Relaxed structures: P63/mmc Ta2GaC(0001) on Fm-3m ScSb(100)

15 cells of Ta2GaC(0001) on 7 of ScSb(100), with [1-210] along [01-3]; the film is strained by +0.3% and −3.5% in the plane and +1.5% along its normal. The learned potential PET-MAD placed the film on the substrate, for up to three pairs of terminations. DFT then relaxed up to 6 Å on each side of the interface, with the rest of the substrate held and the rest of the film rigid, and the same atoms of each slab alone.

The interface (30 C, 30 Ga, 28 Sb, 28 Sc and 60 Ta atoms), relaxed in r2SCAN+rVV10:
176
Lattice="4.152 8.3039 0 -12.4558 4.152 0 0 0 38.4" pbc="T T F"
Sb 0 0.005 7.661
Sb -8.304 4.157 7.661
Sb -4.152 4.157 7.661
Sb 0 4.157 7.661
Sb -8.304 8.309 7.661
Sb -4.152 8.309 7.661
Sb 0 8.309 7.661
Sc -6.231 2.085 7.958
Sc -2.079 2.085 7.958
Sc -10.382 6.237 7.958
Sc -6.231 6.237 7.958
Sc -2.079 6.237 7.958
Sc 2.073 6.237 7.958
Sc -6.231 10.389 7.958
Sc 0.001 0.003 10.696
Sc -8.303 4.155 10.696
Sc -4.151 4.155 10.696
Sc 0.001 4.155 10.696
Sc -8.303 8.307 10.696
Sc -4.151 8.307 10.696
Sc 0.001 8.307 10.696
Sb -6.228 2.079 10.787
Sb -2.076 2.079 10.787
Sb -10.38 6.231 10.787
Sb -6.228 6.231 10.787
Sb -2.076 6.231 10.787
Sb 2.076 6.231 10.787
Sb -6.228 10.383 10.787
Sb -8.352 4.13 13.648
Sb -4.101 4.182 13.602
Sb -0.001 4.165 13.585
Sc -6.234 6.237 13.638
Sb -8.359 8.297 13.608
Sb -4.115 8.349 13.638
Sc -6.216 2.14 13.708
Sc -2.054 2.084 13.704
Sc -10.426 6.194 13.694
Sc 2.059 6.249 13.72
Sc -2.036 6.281 13.686
Sb 0.01 8.369 13.653
Sc -6.253 10.343 13.694
Sb -8.318 12.42 13.671
Sc -0.006 4.206 16.389
Sc -3.969 4.454 16.438
Sb -6.237 6.219 16.384
Sc -8.482 4.278 16.53
Sc -8.471 8.038 16.451
Sc -4.034 8.197 16.506
Sc -0.047 8.59 16.526
Sc -8.228 12.197 16.575
Sb -1.866 6.354 16.735
Sb -1.926 2.135 16.839
Sb -10.616 6.191 16.755
Sb 1.938 6.231 16.802
Sb -6.171 2.482 16.894
Sb -6.288 9.995 16.916
Ta 0.126 1.584 19.099
Ta -1.538 4.026 19.128
Ta 1.583 4.301 19.099
Ta -6.234 6.209 19.141
Ta -0.106 6.784 19.095
Ta -9.226 6.001 19.226
Ta -3.223 6.506 19.23
Ta -2.928 1.217 19.286
Ta -7.588 3.456 19.284
Ta -4.612 3.698 19.266
Ta 2.929 7.098 19.281
Ta -7.843 8.782 19.265
Ta -4.843 9.032 19.292
Ta -1.807 9.241 19.254
Ta -6.477 11.548 19.253
C -2.985 3 20.44
C 0.07 3.315 20.381
C -10.724 5.005 20.427
C -1.591 5.774 20.393
C 1.449 6.041 20.425
C -6.29 7.984 20.449
C -1.303 0.544 20.456
C -6.026 2.684 20.522
C -7.669 5.23 20.476
C -4.653 5.482 20.456
C -9.326 7.744 20.453
C -3.259 8.249 20.494
C -0.218 8.504 20.484
C -7.94 10.523 20.482
C -4.907 10.787 20.506
Ta -0.004 5.05 21.649
Ta -4.423 1.975 21.749
Ta -1.367 2.29 21.698
Ta -9.144 4.243 21.736
Ta -6.087 4.491 21.733
Ta -3.032 4.751 21.698
Ta -10.805 6.738 21.7
Ta -7.745 6.995 21.716
Ta -4.726 7.24 21.728
Ta -1.663 7.498 21.717
Ta 1.383 7.791 21.737
Ta -9.414 9.479 21.721
Ta -8.017 12.289 21.714
Ta -6.374 9.77 21.754
Ta -3.334 10.004 21.759
Ga -2.841 1.268 23.906
Ga 0.203 1.545 23.906
Ga -7.547 3.482 23.906
Ga -4.502 3.759 23.906
Ga -1.457 4.036 23.906
Ga 1.587 4.312 23.906
Ga -9.208 5.973 23.906
Ga -6.163 6.25 23.906
Ga -3.118 6.527 23.906
Ga -0.073 6.804 23.906
Ga 2.971 7.08 23.906
Ga -7.824 8.741 23.906
Ga -4.779 9.018 23.906
Ga -1.734 9.295 23.906
Ga -6.44 11.509 23.906
Ta -4.444 2.003 26.078
Ta -1.399 2.28 26.078
Ta -9.15 4.217 26.078
Ta -6.105 4.494 26.078
Ta -3.06 4.771 26.078
Ta -0.016 5.048 26.078
Ta -10.811 6.708 26.078
Ta -7.766 6.985 26.078
Ta -4.721 7.262 26.078
Ta -1.676 7.539 26.078
Ta 1.368 7.816 26.078
Ta -9.427 9.476 26.078
Ta -6.382 9.753 26.078
Ta -3.337 10.03 26.078
Ta -8.043 12.244 26.078
C -1.314 0.524 27.358
C -6.02 2.738 27.358
C -2.975 3.015 27.358
C 0.07 3.292 27.358
C -10.725 4.953 27.358
C -7.681 5.23 27.358
C -4.636 5.506 27.358
C -1.591 5.783 27.358
C 1.454 6.06 27.358
C -9.341 7.721 27.358
C -6.297 7.998 27.358
C -3.252 8.274 27.358
C -0.207 8.551 27.358
C -7.957 10.489 27.358
C -4.913 10.766 27.358
Ta -2.895 1.261 28.62
Ta 0.149 1.538 28.62
Ta -7.601 3.475 28.62
Ta -4.556 3.752 28.62
Ta -1.511 4.029 28.62
Ta 1.533 4.305 28.62
Ta -9.262 5.966 28.62
Ta -6.217 6.243 28.62
Ta -3.172 6.52 28.62
Ta -0.127 6.797 28.62
Ta 2.917 7.073 28.62
Ta -7.878 8.734 28.62
Ta -4.833 9.011 28.62
Ta -1.788 9.288 28.62
Ta -6.494 11.502 28.62
Ga -4.464 1.991 30.779
Ga -1.42 2.268 30.779
Ga -9.17 4.205 30.779
Ga -6.125 4.482 30.779
Ga -3.08 4.759 30.779
Ga -0.036 5.036 30.779
Ga -10.831 6.696 30.779
Ga -7.786 6.973 30.779
Ga -4.741 7.25 30.779
Ga -1.696 7.527 30.779
Ga 1.348 7.804 30.779
Ga -9.447 9.464 30.779
Ga -6.402 9.741 30.779
Ga -3.357 10.018 30.779
Ga -8.063 12.232 30.779

The strained slab of P63/mmc Ta2GaC(0001) alone (30 C, 30 Ga and 60 Ta atoms), relaxed in r2SCAN+rVV10:
120
Lattice="4.152 8.3039 0 -12.4558 4.152 0 0 0 25.6" pbc="T T F"
Ta -2.903 1.266 7.059
Ta 0.141 1.543 7.059
Ta -7.609 3.48 7.059
Ta -4.564 3.757 7.059
Ta -1.519 4.034 7.059
Ta 1.525 4.311 7.059
Ta -9.27 5.971 7.059
Ta -6.225 6.248 7.059
Ta -3.18 6.525 7.059
Ta -0.135 6.802 7.059
Ta 2.909 7.079 7.059
Ta -7.886 8.739 7.059
Ta -4.841 9.016 7.059
Ta -1.796 9.293 7.059
Ta -6.502 11.507 7.059
C -1.317 0.524 8.267
C -6.022 2.739 8.267
C -2.977 3.015 8.267
C 0.067 3.292 8.267
C -10.727 4.953 8.267
C -7.683 5.23 8.267
C -4.638 5.506 8.267
C -1.593 5.783 8.267
C 1.451 6.06 8.267
C -9.344 7.721 8.267
C -6.299 7.998 8.267
C -3.254 8.275 8.267
C -0.209 8.551 8.267
C -7.96 10.489 8.267
C -4.915 10.766 8.267
Ta -4.434 2 9.532
Ta -1.389 2.277 9.533
Ta -9.14 4.215 9.532
Ta -6.095 4.492 9.532
Ta -3.05 4.768 9.532
Ta -0.005 5.045 9.533
Ta -10.8 6.706 9.532
Ta -7.756 6.983 9.532
Ta -4.711 7.259 9.532
Ta -1.666 7.536 9.532
Ta 1.378 7.813 9.533
Ta -9.416 9.474 9.532
Ta -6.372 9.751 9.533
Ta -3.327 10.027 9.532
Ta -8.033 12.242 9.532
Ga -2.843 1.272 11.723
Ga 0.201 1.549 11.723
Ga -7.549 3.486 11.723
Ga -4.504 3.763 11.723
Ga -1.459 4.04 11.723
Ga 1.585 4.317 11.723
Ga -9.21 5.978 11.723
Ga -6.165 6.254 11.723
Ga -3.12 6.531 11.723
Ga -0.075 6.808 11.723
Ga 2.969 7.085 11.723
Ga -7.826 8.745 11.723
Ga -4.781 9.022 11.723
Ga -1.736 9.299 11.723
Ga -6.442 11.514 11.723
Ta -4.446 2.007 13.895
Ta -1.401 2.284 13.895
Ta -9.152 4.221 13.895
Ta -6.107 4.498 13.895
Ta -3.062 4.775 13.895
Ta -0.017 5.052 13.895
Ta -10.812 6.713 13.895
Ta -7.768 6.989 13.895
Ta -4.723 7.266 13.895
Ta -1.678 7.543 13.895
Ta 1.367 7.82 13.895
Ta -9.428 9.481 13.895
Ta -6.384 9.757 13.895
Ta -3.339 10.034 13.895
Ta -8.044 12.249 13.895
C -1.316 0.528 15.175
C -6.022 2.743 15.175
C -2.977 3.02 15.175
C 0.068 3.296 15.175
C -10.727 4.957 15.175
C -7.682 5.234 15.175
C -4.638 5.511 15.175
C -1.593 5.788 15.175
C 1.452 6.064 15.175
C -9.343 7.725 15.175
C -6.298 8.002 15.175
C -3.254 8.279 15.175
C -0.209 8.556 15.175
C -7.959 10.493 15.175
C -4.915 10.77 15.175
Ta -2.897 1.265 16.437
Ta 0.147 1.542 16.437
Ta -7.603 3.479 16.437
Ta -4.558 3.756 16.437
Ta -1.513 4.033 16.437
Ta 1.531 4.31 16.437
Ta -9.264 5.971 16.437
Ta -6.219 6.247 16.437
Ta -3.174 6.524 16.437
Ta -0.129 6.801 16.437
Ta 2.915 7.078 16.437
Ta -7.88 8.739 16.437
Ta -4.835 9.015 16.437
Ta -1.79 9.292 16.437
Ta -6.496 11.507 16.437
Ga -4.466 1.995 18.595
Ga -1.421 2.272 18.595
Ga -9.172 4.21 18.595
Ga -6.127 4.486 18.595
Ga -3.082 4.763 18.595
Ga -0.038 5.04 18.595
Ga -10.833 6.701 18.595
Ga -7.788 6.978 18.595
Ga -4.743 7.254 18.595
Ga -1.698 7.531 18.595
Ga 1.346 7.808 18.595
Ga -9.449 9.469 18.595
Ga -6.404 9.746 18.595
Ga -3.359 10.022 18.595
Ga -8.065 12.237 18.595
